Relaxed structures: In(101) on HfSiO4(101) (zircon structure)

The metal film is strained to fit the substrate, and the learned potential PET-MAD placed it. DFT then relaxed the substrate's upper half and the film's two nearest planes, with the rest of the film rigid.

The strained film alone (40 In atoms), relaxed in r2SCAN+rVV10:
40
Lattice="5.5184 0 0 0.684 15.8336 0 0 0 29.6363" pbc="T T F"
In 1.385 0.638 15.401
In 1.619 6.977 15.416
In 4.484 8.57 15.42
In 1.992 13.326 15.431
In 4.159 2.242 15.465
In 1.442 3.81 15.517
In 1.82 10.157 15.501
In 4.654 11.726 15.484
In 4.788 14.895 15.515
In 4.271 5.419 15.558
In 4.595 0.573 18.332
In 1.904 2.145 18.324
In 4.735 3.719 18.342
In 2.048 5.323 18.328
In 4.891 6.929 18.34
In 2.195 8.492 18.304
In 5.024 10.062 18.308
In 2.341 11.665 18.32
In 2.458 14.829 18.283
In 5.163 13.242 18.351
In 4.6 0.609 21.351
In 1.909 2.193 21.351
In 4.737 3.776 21.351
In 2.046 5.359 21.351
In 4.873 6.943 21.351
In 2.183 8.526 21.351
In 5.01 10.11 21.351
In 2.32 11.693 21.351
In 5.147 13.276 21.351
In 2.456 14.86 21.351
In 2.664 0.455 24.05
In 5.492 2.039 24.05
In 2.801 3.622 24.05
In 5.629 5.206 24.05
In 2.938 6.789 24.05
In 5.766 8.372 24.05
In 3.075 9.956 24.05
In 5.902 11.539 24.05
In 3.212 13.122 24.05
In 6.039 14.706 24.05

The substrate's slab alone (12 Hf, 48 O and 12 Si atoms), relaxed in r2SCAN+rVV10:
72
Lattice="5.5184 0 0 0.684 15.8336 0 0 0 29.6363" pbc="T T F"
O 4.933 0.012 5.5
O 1.772 3.197 5.501
O 3.321 5.29 5.5
O 5.679 8.475 5.501
O 1.71 10.568 5.5
O 4.067 13.753 5.501
Hf 0.787 1.461 5.626
Hf 4.694 6.739 5.626
Hf 3.083 12.017 5.626
O 4.683 2.662 5.895
O 3.071 7.94 5.895
O 1.46 13.218 5.895
Si 2.073 4.594 6.246
Si 0.461 9.872 6.246
Si 4.369 15.15 6.246
O 2.343 0.309 6.289
O 0.731 5.587 6.289
O 4.638 10.865 6.289
Si 4.738 2.62 7.476
Si 3.127 7.898 7.476
Si 1.516 13.176 7.476
O 0.556 1.631 7.64
O 4.463 6.909 7.64
O 2.851 12.187 7.64
O 2.191 4.507 7.919
O 0.579 9.785 7.919
O 4.486 15.063 7.919
O 3.47 2.039 8.279
O 4.924 4.003 8.279
O 1.858 7.317 8.279
O 3.313 9.281 8.279
O 5.765 12.595 8.279
O 1.701 14.559 8.279
Hf 2.064 0.515 8.593
Hf 0.452 5.793 8.593
Hf 4.359 11.071 8.593
Hf 3.125 3.814 9.654
Hf 1.514 9.092 9.654
Hf 5.421 14.37 9.654
O 0.3 0.299 9.977
O 1.755 2.265 9.977
O 4.207 5.577 9.977
O 5.662 7.543 9.977
O 2.595 10.855 9.977
O 4.05 12.821 9.977
O 1.421 5.075 10.364
O 5.328 10.353 10.364
O 3.717 15.631 10.364
O 4.656 2.681 10.62
O 3.045 7.959 10.62
O 1.433 13.237 10.62
Si 0.475 1.691 10.771
Si 4.382 6.969 10.771
Si 2.771 12.246 10.771
O 2.875 3.999 11.986
Si 1.54 4.987 12.047
O 1.264 9.277 11.986
Si 5.446 10.265 12.047
O 5.171 14.554 11.986
Si 3.835 15.543 12.047
O 0.538 1.644 12.353
O 4.445 6.921 12.353
O 2.834 12.199 12.353
Hf 4.435 2.844 12.629
Hf 2.824 8.122 12.629
Hf 1.212 13.4 12.629
O 3.449 1.109 12.782
O 0.287 4.293 12.782
O 1.838 6.387 12.782
O 4.194 9.571 12.782
O 5.745 11.665 12.782
O 2.583 14.849 12.782

The strained film alone (40 In atoms), relaxed in r2SCAN+rVV10:
40
Lattice="5.5184 0 0 0.684 15.8336 0 0 0 29.6363" pbc="T T F"
In 4.885 1.002 14.756
In 2.195 2.586 14.756
In 5.022 4.169 14.756
In 2.331 5.752 14.756
In 5.159 7.336 14.756
In 2.468 8.919 14.756
In 5.296 10.502 14.756
In 2.605 12.086 14.756
In 5.433 13.669 14.756
In 2.742 15.252 14.756
In 2.976 0.872 17.608
In 0.285 2.456 17.608
In 3.112 4.039 17.608
In 0.422 5.622 17.608
In 3.249 7.206 17.608
In 0.558 8.789 17.608
In 3.386 10.372 17.608
In 0.695 11.956 17.608
In 3.523 13.539 17.608
In 0.832 15.123 17.608
In 1.031 0.736 20.43
In 3.859 2.32 20.43
In 1.168 3.903 20.43
In 3.995 5.487 20.43
In 1.305 7.07 20.43
In 4.132 8.653 20.43
In 1.442 10.236 20.43
In 4.269 11.82 20.43
In 1.578 13.403 20.43
In 4.406 14.987 20.43
In 4.614 0.583 23.129
In 1.923 2.166 23.129
In 4.751 3.749 23.129
In 2.06 5.333 23.129
In 4.888 6.916 23.129
In 2.197 8.499 23.129
In 5.024 10.083 23.129
In 2.334 11.666 23.129
In 5.161 13.249 23.129
In 2.47 14.833 23.129
